Relaxed crystal structures

Sb2O3 (R-3c), relaxed in r2SCAN:
{"group": "R-3c", "cell": {"a": 5.315, "c": 27.399}, "sites": [["Sb", "12c", 0, 0, 0.1195], ["O", "18e", 0.373, 0, 0.25]]}

As2O3 (R-3c), relaxed in r2SCAN:
{"group": "R-3c", "cell": {"a": 4.89, "c": 26.08}, "sites": [["As", "12c", 0, 0, 0.1166], ["O", "18e", 0.3663, 0, 0.25]]}

Bi2O3 (R-3c), relaxed in r2SCAN:
{"group": "R-3c", "cell": {"a": 6.368, "c": 13.803}, "sites": [["Bi", "12c", 0, 0, 0.1352], ["O", "18e", 0.2495, 0, 0.25]]}

Sb2O3 (R-3c), relaxed in r2SCAN:
{"group": "R-3c", "cell": {"a": 6.439, "c": 13.216}, "sites": [["Sb", "12c", 0, 0, 0.1404], ["O", "18e", 0.2322, 0, 0.25]]}
